Relaxed point defects in Cu2InAlSeS3 (P1)

Each is one defect in a periodic cell, named by the atoms that it adds and removes. Nearby atoms may have rearranged, and its site needn't be the most stable one. Unless it was free, the lattice is the bulk crystal's, which may come from another functional.

Bi in place of one S atom (Al6BiCu12In6S17Se6, atomic moments summing to 0.8 μB), relaxed in r2SCAN:
48
Lattice="8.2124 -2.7113 5.4704 8.2123 2.72 -5.4722 2.6936 8.2472 5.4684" pbc="T T T"
In 10.929 2.813 -2.833
Se 3.954 1.337 -1.368
Se 9.462 1.294 -1.283
S 12.368 4.221 -1.337
Se 9.402 6.812 -1.333
S 6.783 4.169 -1.248
Al 8.135 2.812 -0.023
Al 13.587 2.884 -0.024
Cu 11.001 5.474 -0.01
Cu 11.002 -0.011 0.062
S 6.728 1.532 1.227
Bi 0.879 1.562 1.194
S 12.242 1.56 1.23
S 4.117 4.106 1.202
S 9.538 4.133 1.183
S 14.967 4.211 1.224
S 12.142 7.077 1.199
S 9.464 9.472 1.248
S 6.685 7.012 1.253
Cu 10.845 2.832 2.508
In 8.207 0.136 2.645
In 13.658 0.091 2.637
Cu 5.318 2.723 2.578
In 8.163 5.584 2.661
In 13.575 5.701 2.656
Cu 10.801 8.245 2.651
Cu 15.9 3.017 2.888
Se 6.617 -1.344 4.044
S 9.634 1.629 4.009
Se 6.642 4.102 4.096
Se 12.145 4.143 4.106
S 4.092 6.957 4.082
S 9.576 6.989 4.135
S 15.059 7.003 4.152
Cu 18.826 7.95 5.191
Al 10.896 0.254 5.323
Cu 8.23 2.78 5.423
Al 5.356 5.619 5.426
Al 10.822 5.624 5.441
Al 16.252 5.576 5.44
Cu 13.672 2.826 5.486
Cu 8.182 8.24 5.481
S 9.455 4.29 6.681
S 6.809 6.803 6.681
S 12.256 6.843 6.71
Cu 8.015 5.439 8.031
In 10.887 2.826 8.073
Cu 13.504 5.519 8.075

Bi in place of one S atom (Al6BiCu12In6S17Se6, charge +3), loosely relaxed in r2SCAN:
48
Lattice="8.2124 -2.7113 5.4704 8.2123 2.72 -5.4722 2.6936 8.2472 5.4684" pbc="T T T"
In 10.868 2.812 -2.822
Se 3.906 1.229 -1.414
S 6.921 4.192 -1.415
Se 9.421 1.304 -1.338
S 12.272 4.26 -1.338
Se 9.366 6.855 -1.332
Cu 10.927 -0.016 0.044
Al 8.152 2.839 -0.047
Al 13.514 2.859 -0.015
Cu 10.891 5.528 0.011
Cu 16.356 0.057 0.051
Bi 4.473 4.094 1.147
S 6.753 1.47 1.169
S 12.135 1.55 1.239
S 9.538 4.101 1.233
S 14.962 4.126 1.213
S 12.122 7.028 1.246
S 6.741 7.13 1.238
S 1.154 1.544 1.275
S 9.521 9.601 1.276
In 8.156 0.022 2.632
In 13.585 0.118 2.63
Cu 10.72 2.722 2.611
Cu 16.252 2.85 2.604
In 8.177 5.637 2.617
Cu 10.75 8.246 2.627
In 13.604 5.629 2.66
Cu 5.677 2.436 2.867
Se 6.615 -1.38 4.136
S 9.518 1.502 4.113
Se 12.095 4.046 4.121
Se 6.633 4.177 4.119
S 9.566 7.004 4.127
S 15.01 7.038 4.142
S 4.018 7.083 4.205
Cu 14.034 3.095 5.153
Al 10.674 -0.036 5.294
Al 10.756 5.589 5.434
Al 16.328 5.708 5.411
Cu 8.144 2.806 5.454
Al 5.246 5.659 5.464
Cu 8.14 8.233 5.456
S 9.311 4.359 6.686
S 12.232 6.799 6.681
S 6.737 6.874 6.687
In 10.819 2.96 8.118
Cu 13.429 5.448 8.08
Cu 7.958 5.554 8.087

Bi in place of one S atom (Al6BiCu12In6S17Se6, charge +2, atomic moments summing to 0.8 μB), loosely relaxed in r2SCAN:
48
Lattice="8.2124 -2.7113 5.4704 8.2123 2.72 -5.4722 2.6936 8.2472 5.4684" pbc="T T T"
In 10.863 2.825 -2.824
Se 3.903 1.239 -1.421
S 6.934 4.187 -1.433
Se 9.42 1.31 -1.345
S 12.279 4.259 -1.34
Se 9.373 6.859 -1.329
Al 8.154 2.841 -0.051
Cu 10.933 -0.012 0.034
Cu 16.369 0.066 0.044
Al 13.519 2.858 -0.019
Cu 10.905 5.526 0.012
S 6.754 1.477 1.161
S 12.144 1.551 1.235
Bi 4.489 4.134 1.155
S 9.528 4.11 1.227
S 14.955 4.122 1.216
S 6.752 7.13 1.244
S 1.173 1.556 1.257
S 12.132 7.022 1.257
S 9.526 9.607 1.267
In 8.152 0.021 2.636
In 13.586 0.109 2.631
Cu 10.715 2.723 2.586
Cu 16.267 2.853 2.591
In 8.17 5.629 2.631
Cu 10.745 8.236 2.615
In 13.599 5.615 2.675
Cu 5.688 2.439 2.868
Se 6.61 -1.379 4.13
S 9.513 1.503 4.096
Se 12.09 4.034 4.133
Se 6.648 4.171 4.147
S 9.576 6.989 4.13
S 15.01 7.024 4.144
S 4.032 7.067 4.216
Cu 14.071 3.108 5.132
Al 10.709 0.007 5.305
Al 10.759 5.582 5.449
Al 16.332 5.706 5.423
Cu 8.14 8.223 5.445
Cu 8.167 2.787 5.473
Al 5.259 5.651 5.478
S 9.329 4.348 6.706
S 12.231 6.802 6.676
S 6.737 6.88 6.694
In 10.847 2.943 8.124
Cu 13.421 5.445 8.073
Cu 7.948 5.541 8.077

As in place of one Se atom (Al6AsCu12In6S18Se5, charge +1), loosely relaxed in r2SCAN:
48
Lattice="8.2124 -2.7113 5.4704 8.2123 2.72 -5.4722 2.6936 8.2472 5.4684" pbc="T T T"
In 10.904 2.873 -2.797
S 7.452 3.647 -1.677
As 8.955 1.68 -1.592
Se 3.98 1.355 -1.377
Se 9.358 6.751 -1.413
S 12.309 4.253 -1.285
Cu 5.497 0.055 0.05
Al 13.554 2.85 -0.037
Cu 10.931 5.542 0.011
Al 8.174 2.809 0.353
S 1.333 1.547 1.102
S 9.505 9.509 1.073
S 12.162 1.548 1.238
S 4.075 4.089 1.246
S 14.986 4.058 1.247
S 6.74 7.065 1.245
S 12.16 7.07 1.227
S 9.562 4.216 1.349
S 6.657 1.552 1.386
In 13.663 0.015 2.537
Cu 16.329 2.69 2.46
Cu 10.724 8.243 2.546
Cu 10.741 2.718 2.593
In 13.587 5.594 2.612
Cu 5.267 2.791 2.699
In 8.137 0.087 2.754
In 8.106 5.655 2.773
S 9.578 1.543 4.147
Se 12.081 4.131 4.102
S 4.113 7.008 4.086
S 15.017 6.993 4.073
Se 6.622 -1.423 4.151
Se 6.635 4.119 4.189
S 9.566 7.06 4.168
Al 16.273 5.58 5.329
Al 10.888 0.177 5.381
Al 10.776 5.637 5.437
Cu 2.738 8.244 5.431
Cu 8.185 2.76 5.519
Al 5.331 5.67 5.457
Cu 13.858 8.031 5.694
Cu 13.316 3.155 5.853
S 9.422 4.321 6.707
S 6.765 6.909 6.706
S 12.195 6.907 6.693
Cu 8 5.529 8.029
Cu 13.499 5.565 8.025
In 10.865 2.881 8.134

As in place of one Se atom (Al12AsCu24In12S36Se11, charge -1), relaxed in r2SCAN:
96
Lattice="8.2563 -8.2414 -5.4696 5.4748 5.4342 -10.9432 5.4311 5.533 10.9394" pbc="T T T"
S 12.362 -1.272 -12.264
Se 9.412 1.293 -12.292
Al 13.642 -2.724 -11.015
Al 8.122 2.817 -10.956
Cu 10.975 -0.028 -10.923
S 12.2 -3.959 -9.691
S 9.563 -1.418 -9.702
S 15.039 -1.43 -9.715
S 6.72 1.484 -9.743
S 12.204 1.506 -9.697
S 9.539 4.069 -9.722
Cu 10.776 2.711 -8.355
Cu 10.803 -2.77 -8.337
In 8.173 0.103 -8.275
In 13.662 0.055 -8.29
Cu 5.36 2.742 -8.349
In 8.051 5.45 -8.172
S 9.628 -4.007 -6.8
Se 6.687 -1.419 -6.823
Se 12.17 -1.433 -6.814
S 9.626 1.463 -6.797
S 15.076 1.473 -6.815
As 6.627 3.928 -6.782
Se 12.134 4.056 -6.814
Al 10.867 -5.403 -5.493
Cu 8.241 -2.755 -5.454
Al 5.371 0.089 -5.501
Al 10.861 0.08 -5.505
Al 16.319 0.093 -5.51
Cu 2.766 2.719 -5.456
Cu 8.189 2.746 -5.49
Cu 13.7 2.727 -5.456
Al 10.81 5.581 -5.509
Cu 8.215 8.181 -5.456
S 17.754 1.326 -4.268
S 9.509 -6.69 -4.242
S 12.312 -4.151 -4.249
S 6.829 -4.147 -4.237
S 3.991 -1.225 -4.24
S 9.481 -1.224 -4.234
S 14.953 -1.226 -4.242
S 6.815 1.293 -4.225
S 12.294 1.323 -4.243
S 9.458 4.251 -4.24
S 14.941 4.259 -4.236
S 12.265 6.803 -4.241
Cu 8.085 -5.512 -2.882
Cu 2.588 -0.021 -2.877
Cu 8.068 -0.043 -2.867
Cu 13.551 -0.021 -2.879
Cu 8.038 5.454 -2.897
Cu 13.523 5.456 -2.885
In 5.44 -2.652 -2.8
In 10.925 -2.666 -2.803
In 5.415 2.833 -2.847
In 10.911 2.834 -2.815
In 16.421 2.835 -2.802
In 10.884 8.307 -2.81
Se 3.934 1.345 -1.354
Se 9.414 1.335 -1.353
Se 14.891 1.348 -1.353
S 6.854 4.219 -1.352
Se 9.374 6.818 -1.359
Se 9.425 -4.153 -1.339
S 6.877 -1.258 -1.329
S 12.355 -1.249 -1.34
S 12.34 4.227 -1.34
Al 8.113 -2.641 -0.023
Al 13.591 -2.632 -0.025
Cu 0.021 0.007 0.021
Cu 5.479 0.001 0.01
Cu 10.97 0.005 0.015
Al 8.09 2.841 -0.041
Al 13.584 2.857 -0.028
Cu 5.474 5.47 0.007
Cu 10.929 5.471 -0.007
S 12.209 -3.931 1.237
S 9.546 -1.383 1.227
S 15.025 -1.382 1.224
S 6.715 1.54 1.224
S 12.199 1.55 1.232
S 9.52 4.086 1.219
Cu 10.796 -2.734 2.591
Cu 5.299 2.73 2.579
Cu 10.781 2.748 2.587
In 8.153 0.109 2.669
In 13.645 0.115 2.67
In 8.137 5.579 2.675
Se 12.136 -1.374 4.121
S 4.125 1.515 4.116
S 9.591 1.518 4.128
Se 6.628 4.088 4.121
S 9.565 6.992 4.115
Al 10.832 0.138 5.444
Cu 8.197 2.764 5.482
S 6.827 4.282 9.6

As in place of one Se atom (Al12AsCu24In12S36Se11, atomic moments summing to 0.7 μB), relaxed in r2SCAN:
96
Lattice="8.2563 -8.2414 -5.4696 5.4748 5.4342 -10.9432 5.4311 5.533 10.9394" pbc="T T T"
S 12.367 -1.282 -12.274
Se 9.417 1.287 -12.3
Al 13.614 -2.709 -10.992
Al 8.137 2.824 -10.978
Cu 10.982 -0.031 -10.929
S 12.197 -3.961 -9.685
S 9.566 -1.423 -9.717
S 15.038 -1.436 -9.72
S 6.75 1.485 -9.733
S 12.209 1.506 -9.704
S 9.55 4.071 -9.731
Cu 10.784 2.711 -8.364
Cu 10.799 -2.765 -8.336
In 8.185 0.064 -8.272
In 13.669 0.065 -8.285
Cu 5.354 2.662 -8.332
In 8.077 5.471 -8.202
S 9.627 -4.006 -6.802
Se 6.681 -1.43 -6.819
Se 12.176 -1.432 -6.819
S 9.637 1.449 -6.813
S 15.096 1.472 -6.805
As 6.638 3.932 -6.785
Se 12.133 4.054 -6.823
Al 10.868 -5.396 -5.492
Cu 8.245 -2.755 -5.453
Al 5.362 0.068 -5.498
Al 10.874 0.071 -5.498
Al 16.339 0.093 -5.497
Cu 8.194 2.701 -5.481
Cu 13.702 2.726 -5.465
Al 10.812 5.587 -5.535
Cu 8.201 8.184 -5.465
Cu 2.751 2.73 -5.45
S 12.312 -4.143 -4.25
S 9.421 4.262 -4.272
S 12.255 6.799 -4.25
S 9.505 -6.696 -4.238
S 6.832 -4.149 -4.244
S 3.985 -1.23 -4.236
S 9.481 -1.218 -4.237
S 14.953 -1.209 -4.238
S 6.786 1.312 -4.229
S 12.292 1.334 -4.245
S 14.932 4.262 -4.245
Cu 8.082 -5.509 -2.887
Cu 2.583 -0.019 -2.88
Cu 8.071 -0.019 -2.879
Cu 13.542 -0.014 -2.881
Cu 8.038 5.466 -2.888
Cu 13.516 5.457 -2.89
In 5.445 -2.658 -2.807
In 10.922 -2.666 -2.801
In 5.397 2.849 -2.809
In 10.892 2.832 -2.827
In 16.388 2.848 -2.8
In 10.883 8.315 -2.823
Se 3.924 1.339 -1.35
Se 9.409 1.341 -1.352
Se 14.879 1.348 -1.353
S 12.318 4.237 -1.35
Se 9.382 6.821 -1.358
Se 9.416 -4.15 -1.346
S 6.876 -1.243 -1.348
S 12.35 -1.243 -1.345
S 6.859 4.232 -1.345
Al 8.113 -2.63 -0.032
Al 13.582 -2.625 -0.027
Cu 0.018 0.011 0.012
Cu 5.488 0.007 0.003
Cu 10.967 0.006 0.012
Al 8.091 2.85 -0.034
Al 13.566 2.858 -0.034
Cu 5.478 5.482 0.013
Cu 10.934 5.489 0.004
S 12.2 -3.935 1.226
S 9.548 -1.383 1.223
S 15.021 -1.38 1.223
S 6.716 1.545 1.223
S 12.191 1.552 1.23
S 9.523 4.097 1.224
S 9.529 9.577 1.242
Cu 10.797 -2.735 2.587
Cu 5.3 2.737 2.575
Cu 10.775 2.746 2.585
In 8.158 0.111 2.661
In 13.641 0.118 2.667
In 8.12 5.576 2.666
Se 12.136 -1.376 4.117
S 4.113 1.523 4.104
S 9.588 1.52 4.127
Se 6.624 4.09 4.124
S 9.549 6.987 4.137
Al 10.832 0.14 5.437
Cu 8.193 2.762 5.479
S 6.825 4.284 9.596

Ge in place of one S atom (Al6Cu12GeIn6S17Se6, charge -2), relaxed in r2SCAN:
48
Lattice="8.2124 -2.7113 5.4704 8.2123 2.72 -5.4722 2.6936 8.2472 5.4684" pbc="T T T"
In 10.792 3.03 -2.968
Se 3.951 1.353 -1.381
Se 9.48 1.346 -1.304
S 6.837 4.218 -1.252
S 12.374 4.226 -1.298
Se 9.368 6.809 -1.327
Cu 10.845 10.826 -0.081
Cu 10.997 0.01 0.043
Al 8.126 2.813 -0.033
Al 13.617 2.872 -0.036
Cu 10.977 5.499 -0.011
Ge 0.924 1.576 1.113
S 6.744 1.518 1.241
S 12.264 1.559 1.24
S 4.11 4.072 1.158
S 9.532 4.129 1.205
S 12.13 7.103 1.21
S 9.486 9.514 1.229
S 15.01 4.145 1.262
S 6.694 7.021 1.255
Cu 10.847 2.815 2.526
Cu 5.295 2.712 2.58
In 13.611 5.681 2.593
In 8.19 0.11 2.715
In 13.712 0.108 2.667
Cu 16.166 2.783 2.691
In 8.149 5.581 2.674
Cu 10.79 8.281 2.668
S 9.645 1.605 4.034
Se 6.61 -1.395 4.053
Se 6.624 4.11 4.116
Se 12.16 4.155 4.106
S 4.052 6.946 4.052
S 9.578 6.989 4.145
S 15.05 6.984 4.154
Al 10.777 0.122 5.438
Cu 8.215 2.758 5.435
Al 5.326 5.668 5.425
Cu 13.684 2.819 5.491
Al 10.824 5.616 5.453
Al 16.284 5.595 5.454
Cu 8.148 8.241 5.482
S 9.466 4.276 6.689
S 6.765 6.819 6.698
S 12.248 6.859 6.71
Cu 7.986 5.435 8.016
In 10.899 2.756 8.077
Cu 13.5 5.518 8.081

Ge in place of one S atom (Al6Cu12GeIn6S17Se6), loosely relaxed in r2SCAN:
48
Lattice="8.2124 -2.7113 5.4704 8.2123 2.72 -5.4722 2.6936 8.2472 5.4684" pbc="T T T"
In 10.823 2.894 -2.981
S 12.332 4.197 -1.379
Se 9.382 6.754 -1.404
Se 3.934 1.344 -1.319
Se 9.481 1.32 -1.317
S 6.798 4.166 -1.26
Cu 11.001 -0.004 0.034
Al 8.147 2.803 -0.03
Al 13.557 2.887 -0.045
Cu 5.452 5.502 0.036
Cu 11.008 5.49 -0.033
S 6.745 1.528 1.238
Ge 0.921 1.642 1.173
S 12.241 1.551 1.23
S 4.091 4.101 1.244
S 9.545 4.135 1.183
S 14.957 4.194 1.203
S 12.155 7.062 1.203
S 6.684 6.998 1.266
S 9.459 9.454 1.262
Cu 10.851 2.831 2.512
Cu 5.329 2.717 2.596
In 13.639 0.08 2.654
In 8.24 0.159 2.657
Cu 15.968 2.831 2.704
In 8.175 5.572 2.672
In 13.597 5.686 2.661
Cu 10.819 8.24 2.659
S 9.651 1.642 4.036
Se 6.7 -1.337 4.113
Se 6.646 4.1 4.11
Se 12.156 4.135 4.12
S 9.586 6.987 4.15
S 4.096 7.026 4.202
S 15.086 6.991 4.155
Al 10.816 0.219 5.409
Cu 8.245 2.791 5.448
Al 16.26 5.537 5.427
Cu 18.897 8.102 5.405
Al 5.39 5.62 5.465
Al 10.841 5.629 5.454
Cu 8.18 8.234 5.492
S 9.479 4.299 6.71
S 6.828 6.802 6.732
S 12.276 6.853 6.719
In 10.927 2.872 8.136
Cu 8.08 5.476 8.089
Cu 13.503 5.516 8.108

Ge in place of one S atom (Al6Cu12GeIn6S17Se6, charge +2), loosely relaxed in r2SCAN:
48
Lattice="8.2124 -2.7113 5.4704 8.2123 2.72 -5.4722 2.6936 8.2472 5.4684" pbc="T T T"
In 10.766 2.833 -2.919
S 12.316 4.2 -1.408
Se 9.432 6.758 -1.406
Se 9.475 1.266 -1.298
Se 3.921 1.358 -1.28
S 6.82 4.139 -1.341
Al 13.551 2.883 -0.061
Al 8.145 2.797 -0.038
Cu 5.49 5.47 -0.007
Cu 11.022 5.479 -0.018
Ge 0.956 1.666 1.13
S 6.725 1.541 1.223
S 12.221 1.559 1.213
S 4.105 4.096 1.226
S 9.553 4.126 1.163
S 14.998 4.164 1.189
S 12.169 7.05 1.215
S 6.693 7.001 1.25
S 9.489 9.451 1.253
Cu 10.877 2.869 2.51
In 13.598 0.046 2.613
In 8.238 0.153 2.612
Cu 5.334 2.753 2.619
Cu 15.992 2.869 2.711
In 8.178 5.569 2.652
In 13.621 5.679 2.665
Cu 10.79 8.216 2.671
S 9.625 1.697 3.996
Se 6.751 -1.333 4.139
Se 6.655 4.101 4.116
Se 12.179 4.126 4.111
S 9.565 6.984 4.149
S 15.101 6.999 4.144
S 4.117 7.019 4.194
Al 10.831 0.324 5.328
Al 16.277 5.531 5.403
Al 10.839 5.619 5.438
Cu 18.95 8.118 5.423
Cu 8.231 2.806 5.467
Al 5.395 5.613 5.468
Cu 8.178 8.219 5.505
Cu 13.702 8.216 5.521
S 9.468 4.309 6.711
S 12.287 6.831 6.713
S 6.826 6.828 6.752
In 10.934 2.893 8.126
Cu 8.106 5.51 8.107
Cu 13.534 5.529 8.12

Ge in place of one S atom (Al6Cu12GeIn6S17Se6, charge -1, atomic moments summing to 0.6 μB), relaxed in r2SCAN:
48
Lattice="8.2124 -2.7113 5.4704 8.2123 2.72 -5.4722 2.6936 8.2472 5.4684" pbc="T T T"
In 10.825 2.957 -2.961
Se 3.948 1.351 -1.358
Se 9.37 6.782 -1.376
Se 9.48 1.331 -1.309
S 6.808 4.19 -1.257
S 12.355 4.216 -1.334
Cu 11 -0.001 0.038
Al 8.134 2.808 -0.035
Al 13.589 2.875 -0.048
Cu 5.456 5.517 0.033
Cu 10.984 5.495 -0.024
Ge 0.946 1.596 1.146
S 6.74 1.526 1.234
S 12.252 1.553 1.231
S 4.09 4.098 1.209
S 9.535 4.131 1.19
S 14.983 4.168 1.22
S 12.15 7.073 1.206
S 9.474 9.483 1.246
S 6.691 7.012 1.255
Cu 10.849 2.823 2.514
Cu 5.307 2.716 2.582
In 13.607 5.673 2.63
In 8.208 0.132 2.681
In 13.676 0.095 2.654
Cu 16.051 2.797 2.69
In 8.162 5.58 2.669
Cu 10.811 8.258 2.66
S 9.652 1.617 4.029
Se 6.636 -1.367 4.06
Se 6.637 4.103 4.106
Se 12.157 4.142 4.108
S 4.072 6.992 4.13
S 9.584 6.989 4.143
S 15.068 6.988 4.149
Al 10.802 0.171 5.418
Cu 8.232 2.767 5.43
Al 5.357 5.639 5.437
Al 10.834 5.623 5.447
Al 16.275 5.567 5.435
Cu 18.957 8.129 5.396
Cu 8.166 8.238 5.482
S 9.47 4.286 6.688
S 6.791 6.814 6.701
S 12.26 6.855 6.712
Cu 8.018 5.45 8.032
In 10.908 2.83 8.111
Cu 13.504 5.517 8.091

Ge in place of one S atom (Al6Cu12GeIn6S17Se6, charge +1, atomic moments summing to 0.7 μB), relaxed in r2SCAN:
48
Lattice="8.2124 -2.7113 5.4704 8.2123 2.72 -5.4722 2.6936 8.2472 5.4684" pbc="T T T"
In 10.87 2.84 -2.837
Se 3.904 1.232 -1.438
Se 9.419 1.322 -1.35
S 6.9 4.19 -1.409
S 12.304 4.282 -1.382
Se 9.376 6.852 -1.355
Cu 10.932 -0.011 0.037
Cu 16.378 0.053 0.041
Al 8.133 2.841 -0.049
Al 13.526 2.875 -0.039
Cu 10.904 5.51 -0.01
Ge 4.347 4.095 1.128
S 6.738 1.492 1.166
S 1.208 1.569 1.226
S 12.156 1.564 1.226
S 9.527 4.099 1.225
S 14.956 4.12 1.218
S 6.728 7.085 1.244
S 12.14 7.005 1.258
S 9.506 9.594 1.255
In 13.58 0.1 2.64
Cu 10.726 2.724 2.6
Cu 16.265 2.814 2.579
In 8.163 5.616 2.641
Cu 10.746 8.23 2.605
In 8.158 0.054 2.657
Cu 5.562 2.634 2.696
In 13.592 5.589 2.694
Se 6.61 -1.375 4.128
S 9.547 1.501 4.13
Se 6.637 4.162 4.14
S 9.582 6.976 4.135
S 15.008 7.01 4.148
Se 12.099 4.019 4.172
S 4.019 7.029 4.206
Al 10.828 0.054 5.348
Cu 13.923 2.908 5.332
Al 16.32 5.665 5.414
Cu 8.139 8.224 5.444
Cu 8.176 2.794 5.478
Al 5.259 5.646 5.472
Al 10.755 5.569 5.472
S 9.363 4.316 6.736
S 12.217 6.814 6.689
S 6.738 6.867 6.696
In 10.961 2.833 8.052
Cu 13.408 5.427 8.071
Cu 7.958 5.52 8.073

Co in place of one In atom (Al6CoCu12In5S18Se6, atomic moments summing to 1.9 μB), relaxed in r2SCAN:
48
Lattice="8.2124 -2.7113 5.4704 8.2123 2.72 -5.4722 2.6936 8.2472 5.4684" pbc="T T T"
Co 10.933 2.856 -2.855
Se 9.52 1.454 -1.471
Se 3.945 1.346 -1.352
S 12.232 4.119 -1.433
Se 9.382 6.821 -1.369
S 6.861 4.225 -1.337
Cu 10.899 0.056 -0.056
Al 8.138 2.812 -0.081
Al 13.527 2.854 -0.083
Cu 10.977 5.452 -0.056
Cu 5.467 5.481 0.005
Cu 0.063 0.037 0.059
Cu 5.431 -0.029 0.062
S 12.181 1.54 1.221
S 6.717 1.56 1.22
S 4.06 4.083 1.218
S 9.536 4.086 1.211
S 15 4.064 1.197
S 6.695 7.042 1.217
S 12.156 7.027 1.201
S 9.524 9.563 1.218
S 1.338 1.46 1.332
In 13.652 0.117 2.647
Cu 5.244 2.71 2.646
Cu 10.77 2.732 2.602
Cu 16.286 2.706 2.551
In 8.138 5.587 2.642
In 13.62 5.589 2.62
Cu 10.818 8.258 2.648
In 8.16 0.127 2.651
Se 6.699 -1.388 4.14
Se 6.619 4.107 4.129
Se 12.121 4.117 4.114
S 4.086 7.002 4.115
S 9.548 7.023 4.129
S 15.026 7.007 4.105
S 9.595 1.494 4.156
Al 10.803 5.635 5.422
Al 16.287 5.636 5.413
Al 10.813 0.083 5.481
Cu 8.189 2.78 5.474
Al 5.345 5.668 5.468
S 9.417 4.339 6.694
S 12.247 6.879 6.671
S 6.677 6.937 6.783
Cu 7.999 5.583 8.049
In 10.88 2.886 8.107
Cu 13.49 5.541 8.055

Co in place of one In atom (Al6CoCu12In5S18Se6, charge +2), relaxed in r2SCAN:
48
Lattice="8.2124 -2.7113 5.4704 8.2123 2.72 -5.4722 2.6936 8.2472 5.4684" pbc="T T T"
Cu 8.261 2.79 -5.396
Co 10.921 2.869 -2.813
Se 9.568 1.469 -1.548
S 12.2 4.069 -1.494
Se 3.937 1.304 -1.361
S 6.849 4.218 -1.359
Se 9.381 6.799 -1.403
Cu 10.91 0.06 -0.091
Al 13.528 2.811 -0.069
Al 8.139 2.852 -0.076
Cu 10.966 5.442 -0.097
Cu 5.47 5.487 -0.002
Cu 5.393 -0.023 0.103
S 12.154 1.526 1.22
S 6.738 1.56 1.222
S 15.008 4.037 1.192
S 4.062 4.104 1.247
S 9.549 4.084 1.228
S 6.696 7.038 1.202
S 12.167 6.978 1.198
S 9.536 9.561 1.214
S 1.411 1.361 1.39
Cu 16.307 2.642 2.525
In 13.632 0.095 2.635
Cu 10.76 2.714 2.619
In 13.633 5.546 2.648
In 8.135 5.598 2.632
Cu 10.818 8.232 2.637
In 8.195 0.146 2.663
Cu 5.244 2.721 2.667
Se 6.716 -1.394 4.131
Se 12.101 4.099 4.122
S 4.085 7.043 4.12
S 9.534 7.047 4.148
S 15.052 7.011 4.079
S 9.604 1.483 4.208
Se 6.619 4.128 4.155
Al 16.293 5.618 5.4
Al 10.809 5.65 5.415
Al 10.874 0.08 5.485
Cu 8.183 2.798 5.477
Al 5.299 5.676 5.475
S 12.257 6.921 6.644
S 9.392 4.373 6.689
S 6.598 7.042 6.873
Cu 13.479 5.547 8.02
Cu 7.992 5.647 8.019
In 10.867 2.922 8.11

Co in place of one In atom (Al6CoCu12In5S18Se6, charge -2, atomic moments summing to 1.9 μB), loosely relaxed in r2SCAN:
48
Lattice="8.2124 -2.7113 5.4704 8.2123 2.72 -5.4722 2.6936 8.2472 5.4684" pbc="T T T"
Co 10.968 2.835 -2.97
Se 9.519 1.482 -1.488
S 12.205 4.089 -1.472
Se 9.374 6.825 -1.354
Se 3.938 1.354 -1.339
S 6.861 4.236 -1.329
Cu 10.88 0.075 -0.067
Al 8.169 2.799 -0.106
Al 13.494 2.893 -0.118
Cu 11.005 5.424 -0.058
Cu 5.468 5.487 0.012
Cu 0.08 0.058 0.082
S 12.189 1.543 1.216
S 6.742 1.559 1.209
S 4.06 4.088 1.225
S 9.53 4.1 1.217
S 14.96 4.088 1.204
S 6.708 7.035 1.239
S 12.143 7.036 1.205
S 9.495 9.583 1.226
S 1.334 1.506 1.347
Cu 16.251 2.726 2.54
Cu 5.247 2.663 2.622
Cu 10.776 2.739 2.588
In 13.611 5.622 2.616
Cu 10.814 8.29 2.642
In 8.135 0.119 2.664
In 13.642 0.142 2.658
In 8.142 5.56 2.671
Se 6.682 -1.39 4.145
S 9.591 1.501 4.141
Se 6.608 4.1 4.118
Se 12.122 4.128 4.115
S 4.092 7 4.143
S 9.563 7.006 4.12
S 15.024 6.997 4.131
Al 10.802 5.637 5.431
Al 16.288 5.634 5.43
Al 10.789 0.095 5.503
Cu 8.182 2.776 5.471
Al 5.37 5.656 5.495
Cu 8.149 8.211 5.529
S 9.446 4.311 6.699
S 12.233 6.88 6.686
S 6.723 6.887 6.764
Cu 8.007 5.52 8.046
In 10.902 2.872 8.135
Cu 13.494 5.53 8.064

Co in place of one In atom (Al6CoCu12In5S18Se6, charge -1, atomic moments summing to 2.8 μB), loosely relaxed in r2SCAN:
48
Lattice="8.2124 -2.7113 5.4704 8.2123 2.72 -5.4722 2.6936 8.2472 5.4684" pbc="T T T"
Co 10.923 2.855 -2.831
Se 9.479 1.436 -1.453
Se 3.942 1.34 -1.358
S 12.259 4.129 -1.446
Se 9.372 6.819 -1.371
S 6.857 4.234 -1.347
Cu 10.917 0.051 -0.06
Al 8.143 2.83 -0.084
Al 13.525 2.86 -0.092
Cu 10.979 5.441 -0.06
Cu 5.468 5.483 0.001
Cu 0.069 0.04 0.065
S 12.189 1.541 1.219
S 6.744 1.555 1.209
S 4.052 4.102 1.225
S 9.533 4.096 1.225
S 14.976 4.073 1.204
S 6.7 7.033 1.223
S 12.161 7.011 1.203
S 9.501 9.577 1.217
S 1.361 1.472 1.321
Cu 16.279 2.7 2.527
In 13.643 0.126 2.648
Cu 5.27 2.703 2.606
Cu 10.769 2.723 2.595
In 13.619 5.597 2.635
Cu 10.801 8.249 2.616
In 8.152 0.119 2.658
In 8.139 5.58 2.655
Se 6.693 -1.393 4.141
Se 6.616 4.119 4.136
Se 12.111 4.116 4.116
S 4.095 7.006 4.125
S 9.555 7.011 4.128
S 15.044 6.998 4.113
S 9.587 1.494 4.156
Al 10.8 5.636 5.429
Al 16.29 5.626 5.422
Al 10.825 0.095 5.476
Cu 8.185 2.776 5.477
Al 5.347 5.668 5.487
Cu 8.137 8.213 5.528
S 9.424 4.333 6.7
S 12.237 6.886 6.672
S 6.667 6.952 6.786
Cu 13.489 5.534 8.043
Cu 7.995 5.576 8.032
In 10.884 2.888 8.128
